Relaxed surfaces of Ti3Ge2 (P4/mbm)

Miller indices refer to the conventional cell with roughly a = 6.8 Å, c = 3.5 Å. A slab's termination, or an adsorbate's site, needn't be the most stable one. Unless it was free, the lattice is the bulk crystal's, which may come from another functional.

A (110) slab (16 Ge and 24 Ti atoms), relaxed in RPBE with the first 21 atoms held:
40
Lattice="7.0661 0 0 0 9.6996 0 0 0 24.3996" pbc="T T F"
Ge 3.533 7.275 6.136
Ti 1.718 2.425 6.563
Ti 5.348 2.425 6.563
Ti 3.533 4.852 7.235
Ti 3.533 9.698 7.235
Ti 0 0.037 7.263
Ti 0 4.813 7.263
Ti 1.761 7.275 8.048
Ti 5.305 7.275 8.048
Ge 3.533 2.425 8.346
Ge 0 2.425 8.398
Ti 1.767 0.792 9.651
Ti 5.3 0.792 9.651
Ti 1.767 4.058 9.651
Ti 5.3 4.058 9.651
Ge 0 5.976 9.651
Ge 3.533 5.976 9.651
Ge 0 8.574 9.651
Ge 3.533 8.574 9.651
Ge 0 2.425 10.95
Ge 3.533 2.425 10.95
Ti 1.804 7.275 11.287
Ti 5.262 7.275 11.287
Ti 0 0.008 12.04
Ti 0 4.841 12.04
Ti 3.533 0.003 12.078
Ti 3.533 4.846 12.078
Ti 1.79 2.425 12.924
Ti 5.277 2.425 12.924
Ge 0 7.275 13.141
Ge 3.533 7.275 13.383
Ti 1.711 5.594 14.346
Ti 5.355 5.594 14.346
Ti 1.711 8.956 14.346
Ti 5.355 8.956 14.346
Ge 0 1.154 14.525
Ge 0 3.695 14.525
Ge 3.533 1.121 14.597
Ge 3.533 3.728 14.597
Ge 0 7.275 15.654

A (110) slab (16 Ge and 24 Ti atoms), relaxed in RPBE with the first 21 atoms held:
40
Lattice="7.0661 0 0 0 9.6996 0 0 0 24.3996" pbc="T T F"
Ge 0 7.275 6.225
Ge 3.533 1.121 7.302
Ge 3.533 3.728 7.302
Ge 0 1.155 7.354
Ge 0 3.695 7.354
Ti 1.715 5.595 7.54
Ti 5.352 5.595 7.54
Ti 1.715 8.954 7.54
Ti 5.352 8.954 7.54
Ge 3.533 7.275 8.529
Ge 0 7.275 8.735
Ti 1.787 2.425 8.968
Ti 5.279 2.425 8.968
Ti 0 0 9.824
Ti 3.533 0 9.824
Ti 0 4.85 9.824
Ti 3.533 4.85 9.824
Ti 1.767 7.275 10.616
Ti 5.3 7.275 10.616
Ge 0 2.425 10.95
Ge 3.533 2.425 10.95
Ti 1.764 0.781 12.257
Ti 5.302 0.781 12.257
Ti 1.764 4.068 12.257
Ti 5.302 4.068 12.257
Ge 0 5.979 12.26
Ge 3.533 5.979 12.253
Ge 0 8.57 12.26
Ge 3.533 8.571 12.253
Ge 0 2.425 13.503
Ge 3.533 2.425 13.554
Ti 1.764 7.275 13.86
Ti 5.302 7.275 13.86
Ti 0 0.039 14.643
Ti 0 4.811 14.643
Ti 3.533 4.852 14.668
Ti 3.533 9.697 14.668
Ti 1.718 2.425 15.339
Ti 5.349 2.425 15.339
Ge 3.533 7.275 15.772

A (110) slab with H added as an adsorbate (16 Ge, 1 H and 24 Ti atoms), relaxed in RPBE with the first 21 atoms held:
41
Lattice="7.0661 0 0 0 9.6996 0 0 0 24.3996" pbc="T T F"
Ge 0 7.275 6.225
Ge 3.533 1.121 7.302
Ge 3.533 3.728 7.302
Ge 0 1.155 7.354
Ge 0 3.695 7.354
Ti 1.715 5.595 7.54
Ti 5.352 5.595 7.54
Ti 1.715 8.954 7.54
Ti 5.352 8.954 7.54
Ge 3.533 7.275 8.529
Ge 0 7.275 8.735
Ti 1.787 2.425 8.968
Ti 5.279 2.425 8.968
Ti 0 0 9.824
Ti 3.533 0 9.824
Ti 0 4.85 9.824
Ti 3.533 4.85 9.824
Ti 1.767 7.275 10.616
Ti 5.3 7.275 10.616
Ge 0 2.425 10.95
Ge 3.533 2.425 10.95
Ti 1.777 0.783 12.245
Ti 5.293 0.781 12.237
Ti 5.295 4.062 12.239
Ti 1.768 4.061 12.264
Ge 0 5.975 12.27
Ge 3.531 5.974 12.254
Ge 3.538 8.572 12.256
Ge 7.062 8.572 12.267
Ge 7.053 2.398 13.453
Ge 3.544 2.413 13.598
Ti 1.772 7.283 13.85
Ti 5.29 7.27 13.859
Ti 0.253 0.027 14.671
Ti 6.9 4.775 14.677
Ti 3.741 4.87 14.679
Ti 3.286 9.664 14.698
Ti 1.631 2.511 15.321
Ti 5.435 2.523 15.353
Ge 3.522 7.264 15.802
H 7.056 3.44 16.159

A (110) slab with H added as an adsorbate (16 Ge, 1 H and 24 Ti atoms), relaxed in RPBE with the first 21 atoms held:
41
Lattice="7.0661 0 0 0 9.6996 0 0 0 24.3996" pbc="T T F"
Ge 0 7.275 6.225
Ge 3.533 1.121 7.302
Ge 3.533 3.728 7.302
Ge 0 1.155 7.354
Ge 0 3.695 7.354
Ti 1.715 5.595 7.54
Ti 5.352 5.595 7.54
Ti 1.715 8.954 7.54
Ti 5.352 8.954 7.54
Ge 3.533 7.275 8.529
Ge 0 7.275 8.735
Ti 1.787 2.425 8.968
Ti 5.279 2.425 8.968
Ti 0 0 9.824
Ti 3.533 0 9.824
Ti 0 4.85 9.824
Ti 3.533 4.85 9.824
Ti 1.767 7.275 10.616
Ti 5.3 7.275 10.616
Ge 0 2.425 10.95
Ge 3.533 2.425 10.95
Ti 5.3 0.789 12.236
Ti 1.769 4.07 12.223
Ti 1.763 0.781 12.25
Ti 5.303 4.059 12.255
Ge 3.539 5.974 12.251
Ge 7.06 5.974 12.266
Ge 0 8.574 12.267
Ge 3.531 8.576 12.256
Ge 0.02 2.434 13.498
Ge 3.517 2.417 13.552
Ti 1.768 7.275 13.842
Ti 5.291 7.271 13.86
Ti 6.834 0.028 14.669
Ti 0.273 4.84 14.687
Ti 3.275 4.859 14.69
Ti 3.778 9.672 14.7
Ti 1.716 2.449 15.343
Ti 5.35 2.465 15.286
H 5.311 0.603 15.813
Ge 3.501 7.259 15.797
